Relaxed structures: P-4m2 AlInP2(100) [zincblende (110)] on I-42d CuGaS2(101)

4 cells of AlInP2(100) on 3 of CuGaS2(101), with [02-1] along [1-3-1]; the film is strained by +3.1% and −0.5% in the plane and −1.1% along its normal. The learned potential PET-MAD placed the film on the substrate, for up to three pairs of terminations. DFT then relaxed up to 6 Å on each side of the interface, with the rest of the substrate held and the rest of the film rigid, and the same atoms of each slab alone.

The interface (20 Al, 30 Cu, 30 Ga, 20 In, 40 P and 60 S atoms), relaxed in r2SCAN+rVV10:
200
Lattice="7.9583 5.8653 0 -7.9583 5.8653 0 0 0 56" pbc="T T F"
S -6.631 5.031 6.948
S -1.326 5.031 6.948
S 3.98 5.031 6.948
S 1.266 2.735 7.936
S -1.387 8.601 7.936
S 3.919 8.601 7.936
Ga -5.686 6.636 8.074
Ga -0.381 6.636 8.074
Ga 4.925 6.636 8.074
Ga -2.661 4.394 8.628
Ga 2.645 4.394 8.628
Ga -0.008 10.259 8.628
S -3.904 6.236 9.357
S 1.401 6.236 9.357
S 6.707 6.236 9.357
Cu 0.099 2.175 9.817
Cu -2.554 8.04 9.817
Cu 2.752 8.04 9.817
S -1.339 3.873 10.458
S 3.967 3.873 10.458
S 1.314 9.738 10.458
Cu -5.339 5.646 11.039
Cu -0.033 5.646 11.039
Cu 5.272 5.646 11.039
S 1.327 1.569 11.651
S -1.326 7.435 11.651
S 3.98 7.435 11.651
Ga -2.653 3.332 12.24
Ga 2.653 3.332 12.24
Ga 0 9.197 12.24
S -3.982 5.098 12.832
S 1.324 5.098 12.832
S 6.629 5.098 12.832
Ga 0 0.999 13.423
Ga -2.653 6.865 13.423
Ga 2.653 6.865 13.423
S -1.326 2.767 14.017
S -3.979 8.632 14.017
S 1.326 8.632 14.017
Cu -5.306 4.532 14.606
Cu 0 4.532 14.606
Cu 5.306 4.532 14.606
S -6.629 6.298 15.198
S -1.324 6.298 15.198
S 3.982 6.298 15.198
Cu -2.653 2.199 15.789
Cu 2.653 2.199 15.789
Cu 0 8.065 15.789
S -3.979 3.964 16.378
S 1.326 3.964 16.378
S -1.326 9.83 16.378
Ga -2.653 5.732 16.972
Ga 2.653 5.732 16.972
Ga 0 11.597 16.972
S -1.329 1.633 17.564
S -3.982 7.498 17.564
S 1.324 7.498 17.564
Ga 0 3.399 18.155
Ga -2.653 9.264 18.155
Ga 2.653 9.264 18.155
S -6.632 5.166 18.749
S -1.326 5.166 18.749
S 3.979 5.166 18.749
Cu -5.306 6.931 19.338
Cu 0 6.932 19.338
Cu 5.306 6.931 19.338
S 1.329 2.832 19.93
S -1.324 8.698 19.93
S 3.982 8.698 19.93
Cu -2.653 4.599 20.521
Cu 2.653 4.599 20.521
Cu 0 10.464 20.521
S -3.979 6.364 21.11
S 1.326 6.364 21.11
S 6.632 6.364 21.11
Ga 0 2.266 21.704
Ga -2.653 8.131 21.704
Ga 2.653 8.131 21.704
S -1.329 4.032 22.295
S 3.977 4.032 22.295
S 1.324 9.898 22.295
Ga -5.306 5.798 22.887
Ga 0 5.798 22.887
Ga 5.306 5.799 22.887
S 1.326 1.701 23.481
S -1.326 7.566 23.481
S 3.979 7.566 23.481
Cu -2.653 3.466 24.07
Cu 2.653 3.466 24.07
Cu 0 9.331 24.07
S -3.952 5.233 24.64
S 1.355 5.25 24.63
S 6.631 5.246 24.653
Cu -2.689 7.035 25.233
Cu 0.016 1.131 25.271
Cu 2.759 6.95 25.356
S 3.982 2.946 25.836
S 1.376 8.722 25.793
S -1.373 2.849 25.853
Ga -0.028 4.641 26.324
Ga -5.245 4.61 26.411
Ga 5.319 4.696 26.443
S -6.537 6.419 26.979
S -1.349 6.408 26.962
S 3.973 6.387 27.257
Ga -0.014 8.178 27.525
Ga 2.624 2.388 27.605
Ga -2.562 2.262 27.756
S 1.266 4.171 28.104
S -1.122 10.085 28.068
S -3.996 4.024 28.246
Cu -2.521 5.725 28.784
Cu -7.52 5.816 28.952
Cu 2.6 5.835 29.07
S -3.817 7.769 29.236
S -0.96 1.917 29.378
S 1.107 7.684 29.43
Cu -2.669 9.602 29.637
Cu 2.102 9.68 29.593
Cu -0.577 4.185 29.655
P -1.988 5.417 31.009
P -6.271 5.489 30.967
P 1.819 5.128 31.169
Al -4.155 6.597 31.164
Al -0.473 0.699 31.3
P 5.638 5.147 31.27
Al 0.018 6.647 31.281
Al 3.709 6.324 31.643
In -2.119 3.779 33.003
In 1.75 9.705 32.988
In 1.861 3.564 33.142
P 3.777 8.126 33.124
P -0.221 2.11 33.171
P -4.13 7.863 33.173
P -0.127 8.03 33.184
In -2.192 9.476 33.231
Al -0.195 0.756 35.133
P -6.157 5.294 35.091
P -2.14 5.285 35.078
P 1.835 5.266 35.075
P 5.769 5.307 35.133
Al -0.141 6.623 35.116
Al 3.791 6.67 35.098
Al -4.149 6.582 35.15
P -0.173 2.112 37.088
In -2.162 3.7 37.089
In 1.817 3.7 37.089
P -4.152 7.977 37.088
P -0.173 7.977 37.088
P 3.806 7.977 37.088
In -2.162 9.565 37.089
In 1.817 9.565 37.089
Al -0.173 0.768 39.066
P -6.142 5.299 39.067
P -2.163 5.299 39.067
P 1.817 5.299 39.067
P 5.796 5.299 39.067
Al -4.152 6.634 39.066
Al -0.173 6.634 39.066
Al 3.806 6.634 39.066
P -0.173 2.112 41.044
In -2.162 3.7 41.044
In 1.817 3.7 41.044
P -4.152 7.977 41.044
P -0.173 7.977 41.044
P 3.806 7.977 41.044
In -2.162 9.565 41.044
In 1.817 9.565 41.044
Al -0.173 0.768 43.022
P -6.142 5.299 43.023
P -2.163 5.299 43.023
P 1.817 5.299 43.023
P 5.796 5.299 43.023
Al -4.152 6.634 43.022
Al -0.173 6.634 43.022
Al 3.806 6.634 43.022
P -0.171 2.078 45.013
In -2.159 3.684 44.968
In 1.82 3.684 44.968
P -4.15 7.943 45.013
P -0.171 7.943 45.013
P 3.808 7.943 45.013
In -2.159 9.55 44.968
In 1.82 9.55 44.968
Al -0.171 0.743 47.035
P -6.141 5.278 46.996
P -2.162 5.278 46.996
P 1.817 5.278 46.996
P 5.796 5.278 46.996
Al -4.15 6.608 47.035
Al -0.171 6.608 47.035
Al 3.808 6.608 47.035
In -2.168 3.273 48.496
In 1.811 3.273 48.496
In -2.168 9.139 48.496
In 1.811 9.139 48.496
P -0.177 1.93 49.086
P -4.157 7.795 49.086
P -0.177 7.795 49.086
P 3.802 7.795 49.086

The strained slab of P-4m2 AlInP2(100) [zincblende (110)] alone (20 Al, 20 In and 40 P atoms), relaxed in r2SCAN+rVV10:
80
Lattice="7.9583 5.8653 0 -7.9583 5.8653 0 0 0 32" pbc="T T F"
P -6.145 5.209 6.931
P -2.166 5.209 6.929
P 1.814 5.209 6.931
P 5.793 5.209 6.931
Al -0.175 0.388 7.597
Al -4.155 6.253 7.596
Al -0.175 6.253 7.596
Al 3.804 6.254 7.597
In -2.16 3.709 9.008
In 1.819 3.709 9.009
In -2.161 9.574 9.009
In 1.818 9.573 9.008
P -0.173 2.129 9.167
P -4.152 7.994 9.167
P -0.173 7.993 9.167
P 3.807 7.995 9.167
Al -0.171 0.745 11.123
P -6.141 5.269 11.07
P -2.162 5.269 11.07
P 1.818 5.27 11.071
P 5.797 5.27 11.071
Al -4.151 6.61 11.123
Al -0.172 6.61 11.123
Al 3.808 6.611 11.123
P -0.174 2.106 13.073
In -2.163 3.694 13.073
In 1.816 3.694 13.073
P -4.153 7.971 13.073
P -0.174 7.971 13.073
P 3.806 7.971 13.073
In -2.163 9.559 13.073
In 1.816 9.559 13.073
Al -0.173 0.763 15.051
P -6.142 5.293 15.051
P -2.163 5.293 15.051
P 1.816 5.293 15.051
P 5.795 5.293 15.051
Al -4.152 6.628 15.051
Al -0.173 6.628 15.051
Al 3.806 6.628 15.051
P -0.174 2.106 17.029
In -2.163 3.694 17.029
In 1.816 3.694 17.029
P -4.153 7.971 17.029
P -0.174 7.971 17.029
P 3.806 7.971 17.029
In -2.163 9.559 17.029
In 1.816 9.559 17.029
Al -0.173 0.763 19.007
P -6.142 5.293 19.007
P -2.163 5.293 19.007
P 1.816 5.293 19.007
P 5.795 5.293 19.007
Al -4.152 6.628 19.007
Al -0.173 6.628 19.007
Al 3.806 6.628 19.007
P -0.171 2.072 20.998
In -2.16 3.679 20.953
In 1.819 3.679 20.953
P -4.151 7.937 20.998
P -0.171 7.937 20.998
P 3.808 7.937 20.998
In -2.16 9.544 20.953
In 1.82 9.544 20.953
Al -0.172 0.737 23.019
P -6.142 5.272 22.981
P -2.163 5.272 22.981
P 1.817 5.272 22.981
P 5.796 5.272 22.981
Al -4.151 6.602 23.019
Al -0.172 6.602 23.019
Al 3.808 6.602 23.019
In -2.168 3.268 24.481
In 1.811 3.268 24.481
In -2.168 9.133 24.481
In 1.811 9.133 24.481
P -0.178 1.924 25.07
P -4.157 7.789 25.07
P -0.178 7.789 25.07
P 3.801 7.789 25.07

The interface (20 Al, 30 Cu, 30 Ga, 20 In, 40 P and 60 S atoms), relaxed in r2SCAN+rVV10:
200
Lattice="7.9583 5.8653 0 -7.9583 5.8653 0 0 0 56" pbc="T T F"
S -1.647 1.563 6.954
S -4.299 7.428 6.954
S 1.006 7.428 6.954
Cu -0.073 0.267 7.508
Cu -2.726 6.132 7.508
Cu 2.58 6.132 7.508
Cu -0.305 2.854 8.16
Cu -2.958 8.719 8.16
Cu 2.348 8.719 8.16
S -6.537 4.95 8.46
S -1.231 4.95 8.46
S 4.074 4.95 8.46
Ga -5.22 6.821 8.911
Ga 0.085 6.821 8.911
Ga 5.391 6.821 8.911
S 1.361 2.685 9.617
S -1.292 8.55 9.617
S 4.013 8.55 9.617
Ga -2.66 4.486 10.206
Ga 2.645 4.486 10.206
Ga -0.008 10.351 10.206
S -3.987 6.245 10.79
S 1.318 6.245 10.79
S 6.624 6.245 10.79
Cu 0.001 2.138 11.368
Cu -2.652 8.004 11.368
Cu 2.654 8.004 11.368
S -1.324 3.899 11.967
S 3.982 3.899 11.967
S 1.329 9.764 11.967
Cu -5.306 5.665 12.559
Cu 0 5.665 12.559
Cu 5.306 5.665 12.559
S 1.326 1.565 13.148
S -1.326 7.43 13.148
S 3.979 7.43 13.148
Ga -2.653 3.332 13.742
Ga 2.653 3.332 13.742
Ga 0 9.197 13.742
S -3.982 5.098 14.333
S 1.324 5.098 14.333
S 6.629 5.098 14.333
Ga 0 0.999 14.925
Ga -2.653 6.865 14.925
Ga 2.653 6.865 14.925
S -1.326 2.767 15.518
S -3.979 8.632 15.518
S 1.326 8.632 15.518
Cu -5.306 4.532 16.108
Cu 0 4.532 16.108
Cu 5.306 4.532 16.108
S -6.629 6.298 16.699
S -1.324 6.298 16.699
S 3.982 6.298 16.699
Cu -2.653 2.199 17.29
Cu 2.653 2.199 17.29
Cu 0 8.065 17.29
S -3.979 3.964 17.88
S 1.326 3.964 17.88
S -1.326 9.83 17.88
Ga -2.653 5.732 18.474
Ga 2.653 5.732 18.474
Ga 0 11.597 18.474
S -1.329 1.633 19.065
S -3.982 7.498 19.065
S 1.324 7.498 19.065
Ga 0 3.399 19.656
Ga -2.653 9.264 19.656
Ga 2.653 9.264 19.656
S -6.632 5.166 20.25
S -1.326 5.166 20.25
S 3.979 5.166 20.25
Cu -5.306 6.931 20.839
Cu 0 6.932 20.839
Cu 5.306 6.931 20.839
S 1.329 2.832 21.431
S -1.324 8.698 21.431
S 3.982 8.698 21.431
Cu -2.653 4.599 22.022
Cu 2.653 4.599 22.022
Cu 0 10.464 22.022
S -3.979 6.364 22.612
S 1.326 6.364 22.612
S 6.632 6.364 22.612
Ga 0 2.266 23.205
Ga -2.653 8.131 23.205
Ga 2.653 8.131 23.205
S -1.329 4.032 23.797
S 3.977 4.032 23.797
S 1.324 9.898 23.797
Ga -5.324 5.804 24.363
Ga 0.013 5.801 24.394
Ga 5.296 5.798 24.384
S 1.348 1.72 24.98
S -1.317 7.588 24.956
S 3.963 7.55 25.015
Cu -2.726 3.504 25.525
Cu 2.763 3.417 25.638
Cu 0.112 9.26 25.646
S 1.429 5.223 26.102
S 6.657 5.16 26.106
S -4.025 5.27 26.148
Cu -2.794 7.105 26.643
Cu -0.061 1.106 26.656
Cu 2.682 7.005 26.865
S -1.316 2.927 27.215
S 1.342 8.722 27.48
S 3.969 2.969 27.55
Ga -0.039 4.762 27.764
Ga -5.37 4.694 27.907
Ga 5.497 4.68 27.995
S -1.295 6.504 28.214
S -6.761 6.469 28.46
S 4.152 6.426 28.619
Ga -2.429 2.49 29.118
Ga 2.505 2.416 29.258
Ga 0.019 8.008 29.431
S -3.919 4.215 29.64
S 1.034 4.192 29.686
S -1.059 10.112 29.758
Al -7.634 5.987 30.79
P -1.627 1.559 31.077
Al 4.185 6.281 31.065
P 2.07 7.404 31.055
Al -3.429 5.838 31.245
P -1.381 7.033 31.272
P -5.41 7.158 31.262
Al 0.546 5.705 31.502
P 4.39 4.676 32.929
In -1.538 8.909 33.001
P 0.369 10.602 32.962
In 2.287 8.942 33.062
In -1.583 3.004 33.173
In 2.545 2.954 33.18
P -3.574 4.542 33.21
P 0.493 4.402 33.386
Al 4.365 5.928 35.034
P -1.593 1.372 35.101
Al -7.548 5.933 35.05
Al -3.529 5.947 35.126
Al 0.411 5.986 35.148
P -5.527 7.234 35.136
P -1.578 7.335 35.061
P 2.395 7.313 35.05
In -1.577 3.011 37.07
In 2.402 3.011 37.07
P -3.567 4.599 37.07
P 0.413 4.599 37.07
P 4.392 4.599 37.07
In -1.577 8.877 37.07
In 2.402 8.877 37.07
P 0.413 10.464 37.07
P -1.577 1.412 39.048
Al -7.546 5.942 39.048
Al -3.566 5.942 39.048
Al 0.413 5.942 39.048
Al 4.392 5.942 39.048
P -5.556 7.277 39.048
P -1.577 7.277 39.048
P 2.402 7.277 39.048
In -1.577 3.011 41.026
In 2.402 3.011 41.026
P -3.567 4.599 41.026
P 0.413 4.599 41.026
P 4.392 4.599 41.026
In -1.577 8.877 41.026
In 2.402 8.877 41.026
P 0.413 10.464 41.026
P -1.577 1.412 43.004
Al -7.546 5.942 43.004
Al -3.566 5.942 43.004
Al 0.413 5.942 43.004
Al 4.392 5.942 43.004
P -5.556 7.277 43.004
P -1.577 7.277 43.004
P 2.402 7.277 43.004
In -1.574 3.026 44.949
In 2.405 3.026 44.949
In -1.574 8.892 44.949
In 2.405 8.892 44.949
P -3.565 4.633 44.994
P 0.415 4.633 44.994
P 4.394 4.633 44.994
P 0.415 10.498 44.994
P -1.577 1.433 46.977
Al -7.544 5.968 47.016
Al -3.565 5.968 47.016
Al 0.414 5.968 47.016
Al 4.394 5.968 47.016
P -5.556 7.298 46.977
P -1.577 7.298 46.977
P 2.403 7.298 46.977
In -1.582 3.438 48.477
In 2.397 3.438 48.477
In -1.582 9.303 48.477
In 2.397 9.303 48.477
P -3.571 4.781 49.067
P 0.408 4.781 49.067
P 4.387 4.781 49.067
P 0.408 10.647 49.067

The interface (20 Al, 30 Cu, 30 Ga, 20 In, 40 P and 60 S atoms), relaxed in r2SCAN+rVV10:
200
Lattice="7.9583 5.8653 0 -7.9583 5.8653 0 0 0 56" pbc="T T F"
S -6.631 5.031 6.821
S -1.326 5.031 6.821
S 3.98 5.031 6.821
S 1.266 2.735 7.808
S -1.387 8.601 7.808
S 3.919 8.601 7.808
Ga -5.686 6.636 7.947
Ga -0.381 6.636 7.947
Ga 4.925 6.636 7.947
Ga -2.661 4.394 8.501
Ga 2.645 4.394 8.501
Ga -0.008 10.259 8.501
S -3.904 6.236 9.229
S 1.401 6.236 9.229
S 6.707 6.236 9.229
Cu 0.099 2.175 9.689
Cu -2.554 8.04 9.689
Cu 2.752 8.04 9.689
S -1.339 3.873 10.331
S 3.967 3.873 10.331
S 1.314 9.738 10.331
Cu -5.339 5.646 10.912
Cu -0.033 5.646 10.912
Cu 5.272 5.646 10.912
S 1.327 1.569 11.524
S -1.326 7.435 11.524
S 3.98 7.435 11.524
Ga -2.653 3.332 12.113
Ga 2.653 3.332 12.113
Ga 0 9.197 12.113
S -3.982 5.098 12.704
S 1.324 5.098 12.704
S 6.629 5.098 12.704
Ga 0 0.999 13.296
Ga -2.653 6.865 13.296
Ga 2.653 6.865 13.296
S -1.326 2.767 13.89
S -3.979 8.632 13.89
S 1.326 8.632 13.89
Cu -5.306 4.532 14.479
Cu 0 4.532 14.479
Cu 5.306 4.532 14.479
S -6.629 6.298 15.07
S -1.324 6.298 15.07
S 3.982 6.298 15.07
Cu -2.653 2.199 15.662
Cu 2.653 2.199 15.662
Cu 0 8.065 15.662
S -3.979 3.964 16.251
S 1.326 3.964 16.251
S -1.326 9.83 16.251
Ga -2.653 5.732 16.845
Ga 2.653 5.732 16.845
Ga 0 11.597 16.845
S -1.329 1.633 17.436
S -3.982 7.498 17.436
S 1.324 7.498 17.436
Ga 0 3.399 18.028
Ga -2.653 9.264 18.028
Ga 2.653 9.264 18.028
S -6.632 5.166 18.622
S -1.326 5.166 18.622
S 3.979 5.166 18.622
Cu -5.306 6.931 19.211
Cu 0 6.932 19.211
Cu 5.306 6.931 19.211
S 1.329 2.832 19.802
S -1.324 8.698 19.802
S 3.982 8.698 19.802
Cu -2.653 4.599 20.394
Cu 2.653 4.599 20.394
Cu 0 10.464 20.394
S -3.979 6.364 20.983
S 1.326 6.364 20.983
S 6.632 6.364 20.983
Ga 0 2.266 21.577
Ga -2.653 8.131 21.577
Ga 2.653 8.131 21.577
S -1.329 4.032 22.168
S 3.977 4.032 22.168
S 1.324 9.898 22.168
Ga -5.306 5.798 22.76
Ga 0 5.798 22.76
Ga 5.306 5.799 22.76
S 1.326 1.701 23.353
S -1.326 7.566 23.353
S 3.979 7.566 23.353
Cu -2.653 3.466 23.943
Cu 2.653 3.466 23.943
Cu 0 9.331 23.943
S -3.968 5.226 24.525
S 1.342 5.249 24.51
S 6.657 5.25 24.518
Cu 0.021 1.145 25.156
Cu -2.592 6.948 25.169
Cu 2.714 6.976 25.179
S -3.908 8.758 25.64
S -1.347 2.896 25.709
S 1.316 8.712 25.681
Ga -0.016 4.656 26.242
Ga -5.303 4.615 26.271
Ga 5.355 4.651 26.292
S -6.593 6.398 26.899
S 4.085 6.456 26.945
S -1.371 6.341 27.015
Ga 2.723 2.308 27.397
Ga -0.008 8.147 27.464
Ga -2.581 2.376 27.587
S 1.466 4.157 27.879
S -1.228 9.999 28.038
S -4.096 4.042 28.119
Cu 2.386 6.171 28.333
Cu -7.686 5.742 28.834
Cu -2.644 5.721 28.865
S -1.029 1.902 29.168
S -3.954 7.677 29.167
S 1.105 7.635 29.387
Cu 1.995 9.72 29.482
Cu -2.81 9.512 29.56
Cu 0.254 3.627 29.698
P -6.837 5.221 31.043
P -2.838 5.116 31.128
P 5.022 5.022 31.248
P 0.999 4.827 31.381
In 2.944 6.376 31.383
In -0.807 6.542 31.367
In 6.935 6.583 31.412
In -4.817 6.67 31.364
P 3.082 8.323 33.021
Al 1.106 9.7 33.034
Al -2.837 3.788 33.081
P -0.875 8.37 33.106
Al 5.045 3.775 33.23
P -0.912 2.399 33.257
P 3.091 2.437 33.266
Al 1.079 3.691 33.371
P -6.848 5.076 35.113
P -2.861 5.079 35.124
In -0.902 6.729 35.114
In 3.091 6.758 35.102
In -0.891 0.782 35.203
P 5.054 5.122 35.19
P 1.102 5.16 35.224
In -4.851 6.652 35.186
P -0.888 2.428 37.134
P 3.091 2.428 37.134
Al -2.877 3.763 37.134
Al 1.102 3.763 37.134
Al 5.081 3.763 37.134
P -0.888 8.294 37.134
P 3.091 8.294 37.134
Al 1.102 9.628 37.134
In -0.888 0.829 39.112
P -6.857 5.106 39.112
P -2.877 5.106 39.112
P 1.102 5.106 39.112
P 5.081 5.107 39.112
In -4.867 6.695 39.112
In -0.888 6.694 39.112
In 3.092 6.695 39.112
P -0.888 2.428 41.09
P 3.091 2.428 41.09
Al -2.877 3.763 41.089
Al 1.102 3.763 41.089
Al 5.081 3.763 41.089
P -0.888 8.294 41.09
P 3.091 8.294 41.09
Al 1.102 9.628 41.089
In -0.888 0.829 43.068
P -6.857 5.106 43.068
P -2.877 5.106 43.068
P 1.102 5.106 43.068
P 5.081 5.107 43.068
In -4.867 6.695 43.068
In -0.888 6.694 43.068
In 3.092 6.695 43.068
Al -2.875 3.747 45.017
Al 1.104 3.747 45.017
Al 5.083 3.747 45.017
Al 1.104 9.612 45.017
P -0.886 2.405 45.072
P 3.093 2.405 45.072
P -0.886 8.27 45.072
P 3.093 8.27 45.072
P -6.856 5.129 46.976
P -2.877 5.129 46.976
P 1.102 5.129 46.976
P 5.082 5.129 46.976
In -0.886 0.844 47.133
In -4.865 6.709 47.133
In -0.885 6.709 47.133
In 3.094 6.709 47.133
Al -2.879 3.387 48.545
Al 1.1 3.387 48.545
Al -2.879 9.252 48.545
Al 1.1 9.252 48.545
P -0.89 2.341 49.211
P 3.089 2.341 49.211
P -0.89 8.206 49.211
P 3.089 8.206 49.211

The strained slab of P-4m2 AlInP2(100) [zincblende (110)] alone (20 Al, 20 In and 40 P atoms), relaxed in r2SCAN+rVV10:
80
Lattice="7.9583 5.8653 0 -7.9583 5.8653 0 0 0 32" pbc="T T F"
P -2.883 4.934 6.926
P 1.096 4.934 6.926
P 5.076 4.934 6.926
P 1.097 10.799 6.926
In -4.872 6.288 7.502
In -0.893 6.289 7.501
In 3.086 6.289 7.501
In 7.065 6.288 7.501
P -0.891 2.421 9.015
P 3.088 2.422 9.015
Al -2.881 3.761 8.978
Al 1.098 3.761 8.977
Al 5.077 3.761 8.978
P -0.891 8.287 9.015
P 3.088 8.287 9.015
Al 1.098 9.626 8.978
In -0.891 0.818 11.032
P -6.859 5.081 11.007
P -2.88 5.081 11.007
P 1.099 5.081 11.007
P 5.078 5.082 11.007
In -4.87 6.683 11.032
In -0.891 6.683 11.032
In 3.088 6.683 11.032
P -0.891 2.427 12.994
P 3.088 2.427 12.994
Al -2.881 3.762 12.993
Al 1.099 3.762 12.993
Al 5.078 3.762 12.993
P -0.891 8.293 12.994
P 3.088 8.293 12.994
Al 1.099 9.627 12.993
In -0.891 0.828 14.972
P -6.86 5.106 14.972
P -2.881 5.106 14.972
P 1.099 5.106 14.972
P 5.078 5.106 14.972
In -4.87 6.694 14.972
In -0.891 6.694 14.972
In 3.088 6.694 14.972
P -0.891 2.427 16.95
P 3.088 2.427 16.95
Al -2.881 3.762 16.949
Al 1.099 3.762 16.949
Al 5.078 3.762 16.949
P -0.891 8.293 16.95
P 3.088 8.293 16.95
Al 1.099 9.627 16.949
In -0.891 0.828 18.927
P -6.86 5.106 18.927
P -2.881 5.106 18.927
P 1.099 5.106 18.927
P 5.078 5.106 18.927
In -4.87 6.694 18.927
In -0.891 6.694 18.927
In 3.088 6.694 18.927
P -0.89 2.404 20.932
P 3.09 2.404 20.932
Al -2.879 3.746 20.877
Al 1.1 3.746 20.877
Al 5.08 3.746 20.877
P -0.89 8.27 20.932
P 3.09 8.27 20.932
Al 1.101 9.611 20.877
P -6.859 5.128 22.835
P -2.88 5.128 22.835
P 1.099 5.128 22.835
P 5.078 5.128 22.835
In -0.889 0.843 22.993
In -4.868 6.708 22.993
In -0.889 6.708 22.993
In 3.09 6.708 22.993
Al -2.882 3.386 24.405
Al 1.097 3.386 24.405
Al -2.882 9.251 24.405
Al 1.097 9.251 24.405
P -0.893 2.34 25.071
P 3.086 2.34 25.071
P -0.893 8.205 25.071
P 3.086 8.205 25.071
